Relaxed structures: F-43m ZnTe(100) on P-3m1 SrMg2As2(10-11)

6 cells of ZnTe(100) on 3 of SrMg2As2(10-11), with [011] along [2-1-1-3]; the film is strained by +3.1% and −4.1% in the plane and +0.8% along its normal. The learned potential PET-MAD placed the film on the substrate, for up to three pairs of terminations. DFT then relaxed up to 6 Å on each side of the interface, with the rest of the substrate held and the rest of the film rigid, and the same atoms of each slab alone.

The strained slab of F-43m ZnTe(100) alone (36 Te and 36 Zn atoms), relaxed in r2SCAN+rVV10:
72
Lattice="2.201 8.3142 0 -13.2059 0 0 0 0 28.8" pbc="T T F"
Zn -1.736 1.871 6.608
Zn -9.806 4.643 6.606
Zn -4.671 7.414 6.606
Te -12.637 1.101 6.659
Te -4.04 2.638 6.661
Te -7.502 3.873 6.658
Te 1.096 5.409 6.661
Te -2.366 6.644 6.658
Te -6.975 8.181 6.661
Zn -8.331 1.867 8.246
Zn -3.195 4.639 8.247
Zn 1.941 7.409 8.247
Zn -4.296 0.481 8.255
Zn 0.84 3.253 8.255
Zn -7.231 6.024 8.255
Te -6.322 1.162 9.809
Te -10.34 2.574 9.81
Te -1.187 3.933 9.809
Te -5.205 5.346 9.81
Te -9.256 6.705 9.81
Te -0.069 8.118 9.81
Zn -10.896 0.481 11.329
Zn -1.725 1.867 11.329
Zn -5.761 3.253 11.329
Zn -9.796 4.638 11.329
Zn -0.625 6.024 11.329
Zn -4.66 7.41 11.329
Te 0.292 1.175 12.873
Te -3.743 2.561 12.873
Te -7.778 3.947 12.873
Te 1.393 5.332 12.873
Te -2.642 6.718 12.873
Te -6.678 8.104 12.873
Zn -4.293 0.481 14.394
Zn -8.328 1.867 14.394
Zn 0.842 3.253 14.394
Zn -3.193 4.638 14.394
Zn -7.228 6.024 14.394
Zn 1.943 7.41 14.394
Te -6.311 1.175 15.938
Te -10.346 2.561 15.938
Te -1.175 3.947 15.938
Te -5.21 5.332 15.938
Te -9.245 6.718 15.938
Te -0.075 8.104 15.938
Zn -10.896 0.481 17.46
Zn -1.725 1.867 17.46
Zn -5.761 3.253 17.46
Zn -9.796 4.638 17.46
Zn -0.625 6.024 17.46
Zn -4.66 7.41 17.46
Te 0.309 1.176 19.003
Te -3.758 2.561 19.003
Te -7.761 3.947 19.003
Te 1.378 5.332 19.003
Te -2.626 6.719 19.003
Te -6.692 8.104 19.003
Zn -4.287 0.481 20.547
Zn -8.324 1.867 20.538
Zn 0.848 3.252 20.547
Zn -3.189 4.638 20.538
Zn -7.222 6.024 20.547
Zn 1.947 7.409 20.538
Te -2.176 0.062 22.152
Zn -10.89 0.486 22.195
Te -6.397 0.911 22.151
Te -10.246 2.833 22.152
Zn -5.755 3.257 22.195
Te -1.261 3.682 22.151
Te -5.111 5.604 22.152
Zn -0.619 6.029 22.195
Te -9.331 6.454 22.151

The interface (36 As, 36 Mg, 18 Sr, 36 Te and 36 Zn atoms), relaxed in r2SCAN+rVV10:
162
Lattice="2.201 8.3142 0 -13.2059 0 0 0 0 53.76" pbc="T T F"
Mg -11.007 4.292 6.967
Mg -6.605 4.292 6.967
Mg -2.203 4.292 6.967
As -8.805 5.594 7.379
As -4.403 5.594 7.379
As -0.001 5.594 7.379
Sr -11.007 7.932 7.646
Sr -6.605 7.932 7.646
Sr -2.203 7.932 7.646
As -11.007 1.861 7.878
As -6.605 1.861 7.878
As -2.203 1.861 7.878
Mg -8.805 3.102 8.717
Mg -4.403 3.102 8.717
Mg -0.001 3.102 8.717
Mg -8.805 6.01 10.024
Mg -4.403 6.01 10.024
Mg -0.001 6.01 10.024
As -11.007 7.331 10.772
As -6.605 7.331 10.772
As -2.203 7.331 10.772
Sr -11.007 1.328 11.046
Sr -6.605 1.328 11.046
Sr -2.203 1.328 11.046
As -8.805 3.625 11.315
As -4.403 3.625 11.315
As -0.001 3.625 11.315
Mg -11.005 4.927 12.036
Mg -6.603 4.927 12.036
Mg -2.201 4.927 12.036
Mg -11.005 7.78 13.424
Mg -6.603 7.78 13.424
Mg -2.201 7.78 13.424
As -11.005 0.765 14.183
As -6.603 0.765 14.183
As -2.201 0.765 14.183
Sr -8.804 3.07 14.424
Sr -4.402 3.07 14.424
Sr 0 3.07 14.424
As -11.005 5.376 14.664
As -6.603 5.376 14.664
As -2.201 5.376 14.664
Mg -8.804 6.675 15.424
Mg -4.402 6.675 15.424
Mg 0 6.675 15.424
Mg -11.005 1.213 16.812
Mg -6.603 1.213 16.812
Mg -2.201 1.213 16.812
As -8.804 2.513 17.571
As -4.402 2.513 17.571
As 0 2.513 17.571
Sr -11.005 4.818 17.812
Sr -6.603 4.818 17.812
Sr -2.201 4.818 17.812
As -8.804 7.124 18.052
As -4.402 7.124 18.052
As 0 7.124 18.052
Mg -8.804 0.109 18.811
Mg -4.402 0.109 18.811
Mg 0 0.109 18.811
Mg -8.804 2.961 20.2
Mg -4.402 2.961 20.2
Mg 0 2.961 20.2
As -11.005 4.265 20.913
As -2.207 4.269 20.937
As -6.603 4.255 20.956
Sr -8.804 6.557 21.218
Sr -4.406 6.572 21.179
Sr -0.004 6.57 21.209
As -8.791 0.547 21.461
As -0.015 0.547 21.459
As -4.4 0.556 21.487
Mg -11.01 1.843 22.113
Mg -2.201 1.877 22.223
Mg -6.596 1.862 22.255
Mg -10.984 4.754 23.521
Mg -6.654 4.731 23.575
Mg -2.169 4.76 23.55
As -4.416 6.025 24.32
As -8.821 6.005 24.415
As 0.012 6.013 24.379
Sr -6.625 8.264 24.631
As -11.01 2.268 24.701
Sr -2.171 8.291 24.703
Sr 2.185 8.258 24.663
As -6.605 2.289 24.927
As -2.183 2.355 24.864
Mg 0.047 3.605 25.349
Mg -4.397 3.605 25.401
Mg -8.818 3.595 25.459
Te -5.03 5.84 27.5
Te -2.252 0.056 27.722
Te -10.682 3.056 27.819
Zn -1.983 1.666 29.654
Zn -5.591 4.53 29.685
Zn -0.473 6.898 29.715
Zn -4.816 7.04 29.756
Zn -10.717 1.556 29.852
Zn -10.052 4.355 29.911
Te -8.86 0.178 31.05
Te -3.816 2.976 31.011
Te 0.209 1.56 31.148
Te -7.779 4.346 31.162
Te 1.341 5.73 31.181
Te -2.634 7.109 31.189
Zn -4.337 0.94 32.652
Zn -8.341 2.235 32.655
Zn 0.766 3.633 32.682
Zn -3.212 4.986 32.653
Zn -7.283 6.46 32.656
Zn 1.918 7.803 32.694
Te -2.314 0.186 34.208
Te -6.349 1.571 34.208
Te -10.384 2.957 34.208
Te -1.213 4.343 34.208
Te -5.248 5.728 34.208
Te -9.284 7.114 34.208
Zn -10.934 0.877 35.729
Zn -1.764 2.263 35.729
Zn -5.799 3.649 35.729
Zn -9.834 5.034 35.729
Zn -0.663 6.42 35.729
Zn -4.698 7.806 35.729
Te -8.917 0.186 37.273
Te 0.254 1.571 37.273
Te -3.781 2.957 37.273
Te -7.816 4.343 37.273
Te 1.355 5.728 37.273
Te -2.681 7.114 37.273
Zn -4.331 0.877 38.794
Zn -8.367 2.263 38.794
Zn 0.804 3.649 38.794
Zn -3.231 5.034 38.794
Zn -7.266 6.42 38.794
Zn 1.905 7.806 38.794
Te -2.314 0.186 40.339
Te -6.349 1.571 40.339
Te -10.384 2.957 40.339
Te -1.213 4.343 40.339
Te -5.248 5.728 40.339
Te -9.284 7.114 40.339
Zn -10.941 0.901 41.852
Zn -1.749 2.237 41.854
Zn -5.805 3.673 41.852
Zn -9.819 5.008 41.854
Zn -0.669 6.444 41.852
Zn -4.683 7.78 41.854
Te -8.911 0.191 43.37
Te 0.261 1.576 43.446
Te -3.775 2.963 43.37
Te -7.809 4.347 43.446
Te 1.36 5.734 43.37
Te -2.673 7.118 43.446
Zn -4.866 1.06 44.807
Zn -7.82 2.095 44.809
Zn 0.27 3.831 44.807
Zn -2.684 4.867 44.809
Zn -7.801 6.603 44.807
Zn -10.755 7.638 44.809
Te -6.349 1.554 46.744
Te -1.214 4.326 46.744
Te -9.284 7.097 46.744

The strained slab of F-43m ZnTe(100) alone (36 Te and 36 Zn atoms), relaxed in r2SCAN+rVV10:
72
Lattice="2.201 8.3142 0 -13.2059 0 0 0 0 32" pbc="T T F"
Te -2.331 0.139 6.502
Te -10.402 2.91 6.502
Te -5.266 5.681 6.502
Zn -10.79 1.393 8.43
Zn -1.931 1.653 8.43
Zn -5.654 4.164 8.431
Zn -10.002 4.425 8.43
Zn -0.519 6.936 8.431
Zn -4.866 7.196 8.43
Te -8.927 0.14 9.819
Te -3.792 2.911 9.819
Te 1.344 5.682 9.819
Te 0.243 1.525 9.905
Te -7.828 4.296 9.905
Te -2.692 7.068 9.905
Zn -4.354 0.858 11.4
Zn -8.359 2.191 11.4
Zn 0.782 3.63 11.4
Zn -3.223 4.962 11.4
Zn -7.289 6.401 11.4
Zn 1.912 7.734 11.4
Te -2.321 0.141 12.939
Te -6.356 1.526 12.939
Te -10.391 2.912 12.939
Te -1.22 4.298 12.939
Te -5.255 5.683 12.939
Te -9.29 7.069 12.939
Zn -10.941 0.832 14.46
Zn -1.77 2.218 14.46
Zn -5.806 3.604 14.46
Zn -9.841 4.989 14.46
Zn -0.67 6.375 14.46
Zn -4.705 7.761 14.46
Te -8.924 0.141 16.005
Te 0.247 1.526 16.005
Te -3.788 2.912 16.005
Te -7.823 4.298 16.005
Te 1.348 5.683 16.005
Te -2.687 7.069 16.005
Zn -4.338 0.832 17.526
Zn -8.373 2.218 17.526
Zn 0.797 3.604 17.526
Zn -3.238 4.989 17.526
Zn -7.273 6.375 17.526
Zn 1.898 7.761 17.526
Te -2.321 0.141 19.07
Te -6.356 1.526 19.07
Te -10.391 2.912 19.07
Te -1.22 4.298 19.07
Te -5.255 5.683 19.07
Te -9.29 7.069 19.07
Zn -10.947 0.856 20.583
Zn -1.756 2.192 20.585
Zn -5.812 3.628 20.583
Zn -9.826 4.963 20.585
Zn -0.676 6.399 20.583
Zn -4.69 7.735 20.585
Te -8.918 0.146 22.102
Te -3.782 2.918 22.102
Te 1.354 5.689 22.102
Te 0.255 1.531 22.178
Te -7.816 4.302 22.178
Te -2.68 7.073 22.178
Zn -4.873 1.015 23.539
Zn -7.827 2.05 23.54
Zn 0.263 3.786 23.539
Zn -2.691 4.822 23.54
Zn -7.808 6.558 23.539
Zn -10.761 7.593 23.54
Te -6.356 1.51 25.475
Te -1.221 4.281 25.475
Te -9.291 7.052 25.475
